Relaxed structures: Im-3m Ir3Ge7(110) on P63/mmc Hf2S(0001)

2 cells of Ir3Ge7(110) on 11 of Hf2S(0001), with [001] along [5-4-10]; the film is strained by +4.0% and −2.5% in the plane and −0.3% along its normal. The learned potential PET-MAD placed the film on the substrate, for up to three pairs of terminations. DFT then relaxed up to 6 Å on each side of the interface, with the rest of the substrate held and the rest of the film rigid, and the same atoms of each slab alone.

The interface (56 Ge, 44 Hf, 24 Ir and 22 S atoms), relaxed in r2SCAN+rVV10:
146
Lattice="-1.6829 8.7445 0 -11.7801 -2.9148 0 0 0 38.4" pbc="T T F"
S -10.099 -0.004 7.61
S -6.734 -0.004 7.61
S -3.368 -0.004 7.61
S -11.782 2.911 7.61
S -8.416 2.911 7.61
S -5.051 2.911 7.61
S -1.685 2.911 7.61
S -10.099 5.826 7.61
S -6.733 5.826 7.61
S -3.368 5.826 7.61
S -1.685 8.74 7.61
Hf -11.779 -0.974 9.145
Hf -8.414 -0.974 9.145
Hf -5.048 -0.974 9.145
Hf -10.097 1.94 9.145
Hf -6.731 1.94 9.145
Hf -3.365 1.94 9.145
Hf -11.779 4.855 9.145
Hf -8.414 4.855 9.145
Hf -5.048 4.855 9.145
Hf -1.682 4.855 9.145
Hf -3.365 7.77 9.145
Hf -10.097 -1.944 11.555
Hf -11.78 0.971 11.555
Hf -8.415 0.971 11.555
Hf -5.049 0.971 11.555
Hf -1.683 0.971 11.555
Hf -10.097 3.886 11.555
Hf -6.732 3.886 11.555
Hf -3.366 3.886 11.555
Hf -8.415 6.801 11.555
Hf -5.049 6.801 11.555
Hf -1.683 6.801 11.555
S -10.094 -0.028 13.324
S -6.731 -0.015 13.301
S -3.338 -0.001 13.299
S -11.771 2.91 13.333
S -8.439 2.909 13.309
S -5.067 2.923 13.276
S -1.677 2.913 13.312
S -10.115 5.828 13.339
S -6.751 5.845 13.294
S -3.354 5.826 13.291
S -1.682 8.739 13.334
Hf -5.008 0.989 14.989
Hf -6.781 3.922 15.014
Hf -3.408 3.873 15.021
Hf -5.041 6.787 15.007
Hf -10.134 -1.975 15.136
Hf -11.753 0.927 15.076
Hf -8.406 0.947 15.058
Hf -1.659 1.014 15.105
Hf -10.103 3.905 15.111
Hf -8.442 6.79 15.094
Hf -1.683 6.78 15.071
Hf -6.621 2.005 17.288
Hf -5.015 -0.926 17.351
Hf -10.055 1.94 17.445
Hf -3.378 1.968 17.433
Hf -1.705 4.651 17.359
Hf -5.136 4.813 17.362
Hf -3.48 7.775 17.409
Hf -8.513 -0.988 17.5
Hf -8.344 4.82 17.544
Hf -11.849 4.788 17.572
Hf -11.736 -0.98 17.686
Ge -6.664 0.173 19.2
Ge -1.995 6.429 19.35
Ir -0.649 0.099 19.642
Ge -5.241 2.968 19.649
Ge -3.166 0.288 19.736
Ir -11.9 1.832 19.665
Ir -7.866 2.383 19.71
Ge -1.925 3.003 19.654
Ge -10.028 3.692 19.688
Ge -9.694 0.564 19.77
Ge -4.644 5.626 19.798
Ge -8.979 6.459 19.812
Ge -10.033 -2.301 19.939
Ir -6.539 7.218 19.909
Ir -3.565 2.179 21.578
Ge -8.008 3.928 21.701
Ir -9.125 -0.829 21.837
Ge -5.144 0.17 21.756
Ge -11.432 0.332 21.788
Ge -7.502 1.113 21.825
Ge -1.203 1.242 21.781
Ge -11.874 3.199 21.813
Ir -10.231 5.17 21.779
Ge -2.452 6.994 21.847
Ir -4.022 4.997 22.045
Ge -6.355 5.817 21.96
Ge -5.271 3.208 23.237
Ge -2.252 3.918 23.25
Ge -11.999 6.171 23.285
Ge -9.045 6.87 23.276
Ge -3.272 0.743 23.749
Ge -9.378 0.684 23.844
Ge -9.952 3.642 23.817
Ir -6.635 7.502 23.842
Ir -2.635 8.502 23.849
Ir -11.649 1.715 23.886
Ir -7.673 2.6 23.869
Ge -4.319 6.571 23.901
Ge -0.418 2.148 24.843
Ge -7.15 5.063 24.843
Ge -6.31 0.69 24.859
Ge -1.261 6.519 24.859
Ir -5.783 3.118 25.827
Ir -1.784 4.093 25.828
Ir -12.514 6.033 25.827
Ir -8.516 7.007 25.828
Ge -9.118 -0.771 25.86
Ge -3.495 2.152 25.861
Ge -10.226 5.067 25.861
Ge -4.07 5.059 25.86
Ge -11.178 1.806 26.426
Ge -8.168 2.48 26.421
Ge -6.13 7.636 26.426
Ge -3.12 8.309 26.421
Ir -3.206 0.634 27.81
Ir -9.411 0.745 27.812
Ir -9.937 3.549 27.81
Ir -4.363 6.575 27.812
Ge -11.033 -1.201 27.872
Ge -1.577 2.573 27.877
Ge -5.985 4.629 27.872
Ge -8.308 5.488 27.877
Ge -7.114 -0.288 27.977
Ge -5.505 1.66 27.979
Ge -12.236 4.575 27.979
Ge -2.065 5.542 27.977
Ge -4.277 -1.034 29.596
Ge -11.008 1.881 29.596
Ge -8.342 2.408 29.595
Ge -3.294 8.238 29.595
Ir -10.938 -2.573 29.85
Ir -5.89 3.257 29.85
Ir -1.675 3.952 29.852
Ir -8.407 6.867 29.852
Ge -9.001 -0.793 30.013
Ge -3.617 2.179 30.011
Ge -3.952 5.037 30.013
Ge -10.348 5.094 30.011
Ge -12.19 -0.763 30.785
Ge -7.141 5.066 30.785

The strained slab of Im-3m Ir3Ge7(110) alone (56 Ge and 24 Ir atoms), relaxed in r2SCAN+rVV10:
80
Lattice="-1.6829 8.7445 0 -11.7801 -2.9148 0 0 0 25.6" pbc="T T F"
Ge -6.328 0.68 6.795
Ge -1.279 6.509 6.795
Ge -3.119 0.616 7.623
Ge -9.537 0.739 7.625
Ge -9.851 3.531 7.624
Ge -4.489 6.568 7.623
Ir -5.104 -1.115 7.755
Ir -11.836 1.8 7.755
Ir -7.553 2.472 7.756
Ir -2.504 8.302 7.756
Ge -10.375 -2.54 8.288
Ge -5.326 3.29 8.288
Ge -2.282 3.896 8.288
Ge -9.013 6.811 8.289
Ge -11.42 0.214 9.678
Ge -1.239 1.143 9.679
Ge -7.97 4.058 9.679
Ge -6.371 6.044 9.678
Ir -9.131 -0.849 9.755
Ge -5.157 0.254 9.771
Ge -7.5 1.103 9.771
Ir -3.527 2.206 9.755
Ge -11.889 3.168 9.771
Ir -4.082 4.98 9.755
Ir -10.259 5.121 9.755
Ge -2.451 6.932 9.771
Ge -5.279 3.265 11.252
Ge -2.329 3.922 11.251
Ge -12.011 6.18 11.252
Ge -9.061 6.837 11.251
Ge -9.399 0.671 11.778
Ge -3.26 0.686 11.78
Ir -11.692 1.654 11.799
Ir -7.698 2.618 11.799
Ge -9.992 3.601 11.779
Ge -4.35 6.501 11.778
Ir -6.644 7.483 11.799
Ir -2.649 8.448 11.799
Ge -6.331 0.678 12.809
Ge -0.439 2.137 12.792
Ge -7.171 5.052 12.792
Ge -1.282 6.508 12.809
Ge -9.139 -0.782 13.81
Ge -3.516 2.141 13.811
Ir -5.804 3.107 13.777
Ir -1.805 4.081 13.778
Ge -4.091 5.047 13.81
Ge -10.247 5.056 13.811
Ir -12.535 6.021 13.777
Ir -8.537 6.996 13.778
Ge -11.2 1.795 14.375
Ge -8.189 2.468 14.371
Ge -6.151 7.624 14.375
Ge -3.141 8.298 14.371
Ge -11.054 -1.212 15.821
Ir -3.227 0.623 15.76
Ir -9.432 0.734 15.762
Ge -1.598 2.562 15.826
Ir -9.958 3.537 15.76
Ge -6.006 4.618 15.821
Ge -8.329 5.476 15.826
Ir -4.384 6.563 15.762
Ge -7.135 -0.299 15.927
Ge -5.526 1.648 15.928
Ge -12.257 4.563 15.928
Ge -2.086 5.53 15.927
Ge -4.298 -1.045 17.546
Ge -11.029 1.869 17.546
Ge -8.364 2.396 17.545
Ge -3.315 8.226 17.545
Ir -10.959 -2.585 17.8
Ir -5.911 3.245 17.8
Ir -1.696 3.941 17.802
Ir -8.428 6.856 17.802
Ge -9.022 -0.804 17.963
Ge -3.638 2.167 17.96
Ge -3.973 5.026 17.963
Ge -10.369 5.082 17.96
Ge -0.431 2.14 18.735
Ge -7.162 5.055 18.735

The interface (56 Ge, 44 Hf, 24 Ir and 22 S atoms), relaxed in r2SCAN+rVV10:
146
Lattice="-1.6829 8.7445 0 -11.7801 -2.9148 0 0 0 38.4" pbc="T T F"
S -10.099 -0.004 7.433
S -6.734 -0.004 7.433
S -3.368 -0.004 7.433
S -11.782 2.911 7.433
S -8.416 2.911 7.433
S -5.051 2.911 7.433
S -1.685 2.911 7.433
S -10.099 5.826 7.433
S -6.733 5.826 7.433
S -3.368 5.826 7.433
S -1.685 8.74 7.433
Hf -11.779 -0.974 8.967
Hf -8.414 -0.974 8.967
Hf -5.048 -0.974 8.967
Hf -10.097 1.94 8.967
Hf -6.731 1.94 8.967
Hf -3.365 1.94 8.967
Hf -11.779 4.855 8.967
Hf -8.414 4.855 8.967
Hf -5.048 4.855 8.967
Hf -1.682 4.855 8.967
Hf -3.365 7.77 8.967
Hf -10.097 -1.944 11.377
Hf -11.78 0.971 11.377
Hf -8.415 0.971 11.377
Hf -5.049 0.971 11.377
Hf -1.683 0.971 11.377
Hf -10.097 3.886 11.377
Hf -6.732 3.886 11.377
Hf -3.366 3.886 11.377
Hf -8.415 6.801 11.377
Hf -5.049 6.801 11.377
Hf -1.683 6.801 11.377
S -10.102 0.025 13.139
S -6.75 0.011 13.124
S -3.368 -0.014 13.137
S -0.014 -0.001 13.133
S -11.787 2.901 13.129
S -8.391 2.908 13.131
S -5.04 2.915 13.137
S -10.122 5.824 13.103
S -6.732 5.812 13.126
S -3.364 5.815 13.132
S -1.681 2.907 13.155
Hf -10.08 3.87 14.839
Hf -8.461 6.79 14.811
Hf -10.116 -1.904 14.854
Hf -1.708 0.941 14.907
Hf -11.796 0.98 14.934
Hf -8.407 0.999 14.93
Hf -5.078 0.97 14.873
Hf -6.678 3.883 14.918
Hf -3.354 3.881 14.914
Hf -5.048 6.747 14.88
Hf -1.697 6.785 14.871
Hf -5.078 -1.033 17.121
Hf -11.751 4.886 17.132
Hf -8.394 -0.964 17.235
Hf -8.361 4.807 17.179
Hf -11.844 -1.002 17.256
Hf -3.436 1.894 17.322
Hf -10.125 2.011 17.28
Hf -3.388 7.7 17.31
Hf -6.787 1.953 17.402
Hf -4.971 4.795 17.414
Hf -1.693 4.887 17.368
Ge -8.163 6.653 19.118
Ge -3.498 -0.344 19.207
Ge -10.068 -1.569 19.338
Ir -10.205 5.232 19.295
Ir -5.885 0.305 19.449
Ge -5.151 2.814 19.445
Ge -11.763 3.132 19.362
Ir -2.702 3.403 19.437
Ir -13.219 5.164 19.37
Ge -8.645 3.14 19.472
Ge -3.164 5.86 19.534
Ge -1.505 1.163 19.757
Ge -5.583 5.339 21.17
Ir -3.707 7.616 21.231
Ir -8.695 1.601 21.348
Ge -10.374 -0.327 21.403
Ir -0.974 3.396 21.421
Ge -4.469 -0.5 21.54
Ge -11.06 2.324 21.524
Ir -7.809 6.44 21.49
Ge -6.297 2.032 21.595
Ge -3.45 2.919 21.83
Ge -13.072 5.107 21.834
Ge -10.184 5.676 21.793
Ge -3.599 5.987 23.21
Ge -8.584 0.083 23.338
Ge -9.025 3.007 23.348
Ir -5.167 3.919 23.348
Ir -10.194 -1.956 23.387
Ge -2.315 0.15 23.37
Ir -4.63 1.152 23.381
Ge -0.67 2.014 23.393
Ir -11.37 3.995 23.387
Ge -7.444 4.925 23.372
Ge -1.285 4.949 23.354
Ge -6.339 -0.838 23.467
Ge -6.367 2.157 24.875
Ge -3.422 2.86 24.871
Ge -13.098 5.072 24.875
Ge -10.153 5.775 24.871
Ge -10.483 -0.414 25.384
Ge -4.356 -0.395 25.387
Ir -8.79 1.533 25.412
Ge -11.087 2.52 25.387
Ir -0.997 3.485 25.415
Ge -5.434 5.416 25.384
Ir -7.729 6.4 25.415
Ir -3.741 7.363 25.412
Ge -7.42 -0.403 26.529
Ge -1.526 1.062 26.541
Ge -8.258 3.976 26.541
Ge -2.372 5.427 26.529
Ir -6.87 2.039 27.335
Ir -2.925 2.991 27.339
Ir -9.656 5.906 27.339
Ir -1.821 7.869 27.335
Ge -10.248 -1.874 27.405
Ge -4.59 1.071 27.402
Ge -11.322 3.986 27.402
Ge -5.2 3.956 27.405
Ge -12.303 0.705 27.993
Ge -9.27 1.399 27.989
Ge -7.254 6.534 27.993
Ge -4.221 7.229 27.989
Ir -10.514 -0.369 29.328
Ir -4.327 -0.432 29.327
Ir -11.058 2.483 29.327
Ir -5.465 5.461 29.328
Ge -8.255 -1.494 29.585
Ge -0.284 0.582 29.57
Ge -6.58 0.7 29.584
Ge -2.756 1.507 29.558
Ge -7.015 3.497 29.57
Ge -3.207 4.336 29.585
Ge -9.488 4.422 29.558
Ge -1.531 6.53 29.584
Ge -12.205 0.837 30.975
Ge -9.334 1.271 30.965
Ge -7.157 6.667 30.975
Ge -4.286 7.101 30.965

The strained slab of Im-3m Ir3Ge7(110) alone (56 Ge and 24 Ir atoms), relaxed in r2SCAN+rVV10:
80
Lattice="-1.6829 8.7445 0 -11.7801 -2.9148 0 0 0 25.6" pbc="T T F"
Ge -10.307 -2.019 6.918
Ge -4.648 1.158 6.91
Ge -5.258 3.811 6.918
Ge -11.38 4.073 6.91
Ir -6.853 2.024 7.236
Ir -3.053 2.946 7.234
Ir -9.784 5.861 7.234
Ir -1.805 7.853 7.236
Ge -7.478 -0.43 7.757
Ge -1.588 1.028 7.781
Ge -8.319 3.943 7.781
Ge -2.429 5.4 7.757
Ge -4.413 -0.522 8.926
Ge -10.543 -0.337 8.928
Ge -11.145 2.393 8.926
Ge -5.494 5.493 8.928
Ir -8.802 1.499 9.07
Ir -1.105 3.47 9.07
Ir -7.836 6.385 9.07
Ir -3.753 7.329 9.07
Ge -6.436 2.129 9.59
Ge -3.471 2.84 9.589
Ge -13.168 5.044 9.59
Ge -10.203 5.755 9.589
Ir -10.269 -1.95 11.043
Ge -6.308 -0.889 11.043
Ge -8.647 0.028 11.042
Ge -2.414 0.048 11.037
Ir -4.687 1.089 11.044
Ge -0.763 2.005 11.036
Ge -9.146 2.963 11.037
Ir -5.221 3.88 11.043
Ir -11.419 4.004 11.044
Ge -7.494 4.92 11.036
Ge -1.259 4.941 11.043
Ge -3.598 5.858 11.042
Ge -6.426 2.132 12.569
Ge -3.481 2.835 12.565
Ge -13.157 5.047 12.569
Ge -10.212 5.75 12.565
Ge -10.542 -0.439 13.078
Ge -4.415 -0.42 13.081
Ir -8.849 1.508 13.106
Ge -11.146 2.495 13.081
Ir -1.056 3.46 13.109
Ge -5.493 5.391 13.078
Ir -7.788 6.375 13.109
Ir -3.801 7.338 13.106
Ge -7.479 -0.428 14.223
Ge -1.585 1.037 14.235
Ge -8.317 3.952 14.235
Ge -2.431 5.402 14.223
Ir -6.929 2.014 15.029
Ir -2.984 2.966 15.033
Ir -9.715 5.881 15.033
Ir -1.88 7.844 15.029
Ge -10.307 -1.899 15.099
Ge -4.649 1.046 15.096
Ge -5.259 3.931 15.099
Ge -11.381 3.961 15.096
Ge -12.362 0.68 15.687
Ge -9.329 1.374 15.683
Ge -7.313 6.509 15.687
Ge -4.28 7.204 15.683
Ir -4.386 -0.457 17.021
Ir -10.573 -0.393 17.022
Ir -11.117 2.458 17.021
Ir -5.524 5.436 17.022
Ge -8.314 -1.519 17.279
Ge -0.343 0.557 17.264
Ge -6.639 0.676 17.278
Ge -2.816 1.482 17.252
Ge -7.074 3.472 17.264
Ge -3.266 4.311 17.279
Ge -9.547 4.397 17.252
Ge -1.59 6.505 17.278
Ge -12.264 0.812 18.669
Ge -9.393 1.246 18.659
Ge -7.216 6.642 18.669
Ge -4.345 7.076 18.659

The interface (56 Ge, 44 Hf, 24 Ir and 22 S atoms), relaxed in r2SCAN+rVV10:
146
Lattice="-1.6829 8.7445 0 -11.7801 -2.9148 0 0 0 35.84" pbc="T T F"
S -10.099 -0.004 6.57
S -6.734 -0.004 6.57
S -3.368 -0.004 6.57
S -11.782 2.911 6.57
S -8.416 2.911 6.57
S -5.051 2.911 6.57
S -1.685 2.911 6.57
S -10.099 5.826 6.57
S -6.733 5.826 6.57
S -3.368 5.826 6.57
S -1.685 8.74 6.57
Hf -11.779 -0.974 8.104
Hf -8.414 -0.974 8.104
Hf -5.048 -0.974 8.104
Hf -10.097 1.94 8.104
Hf -6.731 1.94 8.104
Hf -3.365 1.94 8.104
Hf -11.779 4.855 8.104
Hf -8.414 4.855 8.104
Hf -5.048 4.855 8.104
Hf -1.682 4.855 8.104
Hf -3.365 7.77 8.104
Hf -10.097 -1.944 10.514
Hf -11.78 0.971 10.514
Hf -8.415 0.971 10.514
Hf -5.049 0.971 10.514
Hf -1.683 0.971 10.514
Hf -10.097 3.886 10.514
Hf -6.732 3.886 10.514
Hf -3.366 3.886 10.514
Hf -8.415 6.801 10.514
Hf -5.049 6.801 10.514
Hf -1.683 6.801 10.514
S -3.364 0.007 12.22
S -0.005 0.008 12.212
S -6.738 5.798 12.222
S -10.054 0.02 12.277
S -6.721 -0.012 12.262
S -11.743 2.946 12.292
S -5.018 2.93 12.289
S -1.679 2.972 12.261
S -10.152 5.78 12.288
S -3.378 5.82 12.264
S -8.443 2.918 12.366
Hf -1.678 1.05 13.912
Hf -8.442 6.689 13.932
Hf -5.147 6.807 13.942
Hf -1.677 6.836 13.944
Hf -10.213 -1.935 13.985
Hf -11.699 0.999 14.006
Hf -5 0.95 13.992
Hf -6.675 3.898 14.025
Hf -8.297 0.921 14.095
Hf -3.331 3.941 14.089
Hf -10.235 3.938 14.239
Hf -3.526 7.866 16.048
Hf -8.491 -1.487 16.221
Hf -1.239 5.075 16.349
Hf -5.414 -0.95 16.35
Hf -3.392 1.853 16.407
Hf -6.398 2.164 16.441
Hf -12.1 -0.778 16.465
Hf -8.134 4.804 16.498
Hf -4.979 5.111 16.566
Hf -9.826 1.228 16.698
Hf -12.492 5.389 16.752
Ge -10.673 3.577 17.017
Ge -7.511 0.107 18.002
Ge -3.464 -0.419 18.052
Ge -2.652 6.477 18.12
Ge -2.087 3.199 18.269
Ge -8.16 2.697 18.537
Ge -10.057 -0.855 18.603
Ge -1.126 0.479 18.618
Ge -4.555 3.054 18.696
Ir -5.434 0.785 19.034
Ir -11.662 0.907 19.018
Ge -10.733 5.609 18.977
Ir -12.18 3.626 19.098
Ge -8.371 5.088 19.231
Ir -6.64 6.745 19.198
Ge -4.575 5.553 19.281
Ge -10.399 2.533 20.406
Ge -6.812 -0.902 20.476
Ge -1.682 4.822 20.512
Ge -3.773 -0.22 20.614
Ir -9.255 -1.606 21.035
Ge -11.577 -0.572 21.022
Ge -5.873 2.192 21.039
Ge -12.585 5.108 21.035
Ir -1.345 0.355 21.105
Ir -8.091 3.309 21.05
Ir -4.164 4.077 21.131
Ge -6.437 5.195 21.213
Ge -8.692 0.825 21.939
Ge -2.727 2.238 22.001
Ge -3.502 6.692 21.972
Ge -9.553 5.195 22.077
Ir -7.313 -1.115 22.99
Ir -9.978 2.758 23.031
Ir -2.234 4.709 23.024
Ir -3.265 -0.166 23.064
Ge -11.689 0.842 23.105
Ge -5.592 0.811 23.109
Ge -12.291 3.707 23.097
Ge -6.666 6.699 23.156
Ge -9.697 -1.75 23.585
Ge -0.859 0.461 23.588
Ge -7.59 3.376 23.588
Ge -4.648 4.08 23.585
Ir -11.44 -0.714 25.085
Ge -7.476 0.351 25.145
Ge -9.804 1.275 25.149
Ge -3.576 1.299 25.148
Ir -5.85 2.345 25.081
Ge -10.308 4.214 25.148
Ir -6.391 5.116 25.085
Ir -12.581 5.26 25.081
Ge -2.427 6.181 25.145
Ge -4.755 7.105 25.149
Ge -1.934 3.24 25.152
Ge -8.665 6.155 25.152
Ge -9.709 -1.747 26.588
Ge -0.842 0.45 26.588
Ge -7.574 3.365 26.588
Ge -4.661 4.083 26.588
Ir -7.305 -1.121 27.106
Ir -3.25 -0.157 27.107
Ir -9.982 2.758 27.107
Ir -2.256 4.709 27.106
Ge -5.571 0.719 27.304
Ge -11.714 0.915 27.289
Ge -12.303 3.634 27.304
Ge -6.665 6.745 27.289
Ge -8.639 0.813 28.432
Ge -2.756 2.273 28.424
Ge -9.487 5.188 28.424
Ge -3.59 6.643 28.432
Ir -9.276 -1.62 28.918
Ir -1.283 0.336 28.916
Ir -8.014 3.251 28.916
Ir -4.228 4.209 28.918
Ge -11.493 -0.751 29.226
Ge -6.444 5.079 29.226
Ge -5.799 2.38 29.252
Ge -12.531 5.295 29.252

The strained slab of Im-3m Ir3Ge7(110) alone (56 Ge and 24 Ir atoms), relaxed in r2SCAN+rVV10:
80
Lattice="-1.6829 8.7445 0 -11.7801 -2.9148 0 0 0 25.6" pbc="T T F"
Ge -7.477 0.157 7.028
Ge -3.967 -0.28 7.098
Ge -10.185 2.241 7.219
Ge -2.366 6.417 7.459
Ge -1.568 -0.108 7.964
Ge -9.62 -0.757 8.149
Ge -7.665 2.573 8.114
Ge -4.622 5.416 8.148
Ge -4.133 2.938 8.224
Ge -1.623 2.25 8.288
Ge -8.209 4.975 8.33
Ge -10.734 5.544 8.268
Ir -5.646 0.951 8.532
Ir -11.504 0.759 8.63
Ir -12.02 3.5 8.558
Ir -6.675 6.833 8.584
Ge -6.882 -0.883 9.797
Ge -3.757 -0.158 9.87
Ge -1.635 4.837 9.875
Ge -10.281 2.544 9.963
Ge -12.561 5.148 10.332
Ir -9.149 -1.686 10.509
Ir -1.346 0.469 10.474
Ge -5.73 2.385 10.531
Ir -7.996 3.393 10.532
Ir -4.097 4.326 10.474
Ge -6.378 5.325 10.509
Ge -11.398 -0.67 10.582
Ge -3.53 6.749 11.342
Ge -8.556 0.879 11.382
Ge -2.718 2.376 11.4
Ge -9.437 5.239 11.442
Ir -3.222 -0.085 12.436
Ir -2.189 4.781 12.435
Ir -7.25 -1.041 12.452
Ge -11.652 0.918 12.529
Ge -5.537 0.869 12.514
Ir -9.934 2.812 12.47
Ge -12.268 3.8 12.469
Ge -6.613 6.764 12.535
Ge -9.643 -1.681 12.994
Ge -0.805 0.53 12.997
Ge -7.537 3.445 12.997
Ge -4.595 4.149 12.994
Ir -11.387 -0.645 14.494
Ir -5.796 2.414 14.49
Ir -6.338 5.185 14.494
Ir -12.528 5.329 14.49
Ge -7.422 0.42 14.553
Ge -9.751 1.344 14.558
Ge -3.523 1.368 14.556
Ge -1.88 3.309 14.561
Ge -10.255 4.283 14.556
Ge -8.612 6.224 14.561
Ge -2.374 6.25 14.553
Ge -4.702 7.174 14.558
Ge -9.656 -1.678 15.996
Ge -0.789 0.519 15.997
Ge -7.52 3.434 15.997
Ge -4.608 4.152 15.996
Ir -7.252 -1.052 16.515
Ir -3.197 -0.088 16.516
Ir -9.928 2.827 16.516
Ir -2.203 4.778 16.515
Ge -5.518 0.788 16.713
Ge -11.661 0.984 16.698
Ge -12.25 3.703 16.713
Ge -6.612 6.814 16.698
Ge -8.585 0.882 17.841
Ge -2.702 2.342 17.832
Ge -9.434 5.257 17.832
Ge -3.537 6.712 17.841
Ir -9.223 -1.551 18.326
Ir -1.23 0.405 18.325
Ir -7.961 3.32 18.325
Ir -4.174 4.278 18.326
Ge -11.44 -0.681 18.634
Ge -6.391 5.148 18.634
Ge -5.746 2.449 18.661
Ge -12.477 5.364 18.661
